Relaxed structures from a DFT study of a Si dangling bond (backed by two Si and one O) near the interface of SiO2 on Si(001) (model 3)

They can include metastable forms and reference structures, such as a clean host or a free molecule. Learned potentials proposed many of the starting structures, and made any amorphous part.

A reaction's end (H6O69Si133), relaxed in HSE06:
208
Lattice="10.8886 0 0 0 10.8886 0 0.5359 0.1607 30.0152" pbc="T T T"
Si 1.198 1.632 0.17
O 2.847 8.173 0.197
O 8.351 2.697 0.305
Si 4.39 4.111 0.645
Si 1.684 7.084 0.632
Si 3.992 9.259 0.68
H 2.536 0.902 0.849
Si 7.273 1.553 0.798
Si 7.492 7.345 0.812
Si 9.153 9.087 0.764
Si 9.473 3.755 0.9
Si 2.841 5.411 1.888
Si 8.352 5.498 2.021
Si 0.103 8.194 1.976
Si 5.626 8.168 1.99
Si 0.144 2.555 2.143
Si 5.686 2.768 2.055
Si 2.938 10.842 2.086
Si 8.32 10.832 2.117
Si 1.5 4.07 3.327
Si 4.235 6.757 3.298
Si 4.279 1.394 3.38
Si 6.983 4.157 3.42
Si 9.737 6.788 3.407
Si 1.426 9.57 3.366
Si 6.868 9.559 3.435
Si 9.668 1.274 3.502
Si 2.865 8.167 4.644
Si 2.87 2.741 4.71
Si 0.19 5.424 4.748
Si 8.3 8.163 4.713
Si 5.571 0.035 4.801
Si 8.317 2.731 4.752
Si 5.568 5.463 4.751
Si 0.141 10.858 4.838
Si 1.519 1.375 6.103
Si 6.951 1.395 6.127
Si 4.221 4.09 6.098
Si 9.695 4.073 6.1
Si 1.538 6.816 6.074
Si 6.945 6.819 6.097
Si 4.189 9.52 6.077
Si 9.643 9.494 6.13
Si 8.314 5.436 7.433
Si 0.146 8.141 7.443
Si 5.571 8.183 7.444
Si 0.15 2.716 7.469
Si 5.581 2.744 7.463
Si 2.877 5.46 7.458
Si 2.851 10.884 7.45
Si 8.304 10.897 7.469
Si 4.213 1.372 8.787
Si 9.668 1.361 8.838
Si 1.514 4.083 8.808
Si 6.957 4.093 8.816
Si 4.231 6.82 8.83
Si 9.678 6.782 8.795
Si 1.483 9.522 8.804
Si 6.919 9.55 8.813
Si 8.295 8.15 10.115
Si 2.88 2.727 10.164
Si 8.298 2.729 10.193
Si 11.033 5.424 10.157
Si 5.606 5.453 10.173
Si 2.847 8.184 10.175
Si 5.553 10.93 10.157
Si 11.028 10.874 10.179
Si 1.525 1.354 11.512
Si 6.883 1.397 11.544
Si 4.251 4.087 11.529
Si 9.681 4.089 11.541
Si 1.505 6.772 11.515
Si 6.968 6.815 11.527
Si 9.628 9.494 11.484
Si 4.193 9.588 11.519
Si 11.062 2.707 12.848
Si 10.96 8.089 12.822
Si 5.581 8.22 12.804
Si 8.218 10.837 12.8
Si 2.914 5.449 12.881
Si 8.324 5.453 12.911
Si 2.854 10.925 12.941
Si 5.565 2.773 12.978
Si 9.602 1.313 14.052
Si 1.431 9.438 14.118
Si 1.563 4.054 14.21
Si 4.282 6.891 14.193
Si 6.885 9.521 14.243
Si 6.967 4.162 14.33
Si 9.659 6.794 14.318
Si 4.202 1.41 14.371
Si 10.878 10.75 15.373
Si 8.377 2.675 15.506
Si 2.813 8.172 15.505
Si 11.103 5.392 15.562
Si 5.763 5.76 15.64
Si 8.248 8.184 15.631
Si 3.037 2.972 15.743
Si 5.582 10.901 15.66
O 1.05 0.87 16.108
Si 10.106 3.652 16.748
Si 4.21 4.629 16.847
Si 7.265 1.154 16.903
Si 1.784 6.56 16.872
Si 4.004 9.627 16.87
Si 9.39 9.753 16.88
Si 0.811 2.014 17.227
O 2.326 2.606 17.228
Si 6.904 7.125 17.253
O 3.008 5.609 17.403
O 8.342 10.908 17.408
H 3.095 10.56 17.59
O 5.014 4.01 18.117
H 9.691 4.05 18.105
O 6.748 2.005 18.195
O 1.054 7.198 18.177
O 9.983 8.987 18.201
Si 5.368 8.534 18.373
O 11.175 1.252 18.552
Si 6.302 3.406 18.866
O 7.547 4.453 18.901
Si 10.606 7.677 18.933
O 9.544 6.444 18.954
Si 7.974 6.016 19.134
O 5.969 9.819 19.221
O 4.766 7.519 19.522
Si 10.897 1.249 20.137
O 5.822 3.119 20.364
O 11.039 8.137 20.42
O 9.311 1.185 20.505
O 4.647 0.79 20.73
O 0.643 2.608 20.698
O 7.707 6.298 20.725
Si 5.632 10.403 20.699
O 0.68 10.781 20.73
O 3.234 2.954 21
Si 4.557 7.674 21.126
Si 4.697 2.336 21.209
O 7.02 10.885 21.341
O 1.584 4.962 21.413
Si 10.917 9.441 21.367
O 3.036 7.257 21.469
O 4.896 9.212 21.52
Si 8.574 0.241 21.609
Si 1.771 3.345 21.575
O 9.336 9.705 21.608
O 5.525 6.715 21.983
Si 7.004 6.108 22.178
Si 2.323 6.081 22.315
O 6.934 4.556 22.648
O 5.188 2.505 22.742
O 0.76 9.175 22.772
O 8.713 0.928 23.053
O 1.53 2.823 23.079
O 3.465 5.268 23.121
O 1.331 6.713 23.412
O 7.735 6.938 23.364
Si 6.162 3.481 23.593
H 1.945 3.264 23.825
Si 0.659 8.077 23.946
O 10.021 7.757 24.28
O 7.175 2.545 24.426
Si 8.064 1.199 24.496
O 5.281 4.305 24.672
Si 3.891 5.113 24.659
Si 8.586 7.216 24.712
O 7.169 10.801 24.951
O 2.682 4.245 25.311
O 4.061 6.556 25.344
O 1.377 8.634 25.261
O 9.303 1.462 25.495
O 8.74 5.824 25.54
O 7.94 8.363 25.665
O 5.43 8.815 25.762
Si 6.871 9.55 25.945
H 2.838 10.596 25.901
O 0.749 2.673 26.183
Si 4.535 7.639 26.447
Si 2.14 9.425 26.442
Si 10.136 2.228 26.634
Si 2.023 3.562 26.62
O 9.353 3.607 26.996
Si 8.981 5.19 27.01
O 3.23 8.373 27.065
O 3.153 2.62 27.276
O 6.915 10.174 27.447
O 5.334 4.117 27.454
O 1.628 4.747 27.631
O 5.382 6.804 27.559
O 1.07 9.928 27.55
O 10.202 6.015 27.714
O 10.296 1.14 27.831
O 5.353 1.426 27.821
O 7.614 5.377 27.843
Si 4.556 2.813 28.039
Si 6.032 5.427 28.122
Si 6.163 0.217 28.537
Si 0.586 5.514 28.591
Si 10.985 10.74 28.553
O 9.911 9.707 29.197
O 1.405 6.702 29.321
H 7.721 7.267 29.4
O 5.138 10.174 29.377
O 7.243 0.92 29.504
O 4.335 3.148 29.612
O 10.893 4.471 29.663
O 5.777 5.337 29.727
O 0.897 0.397 29.849
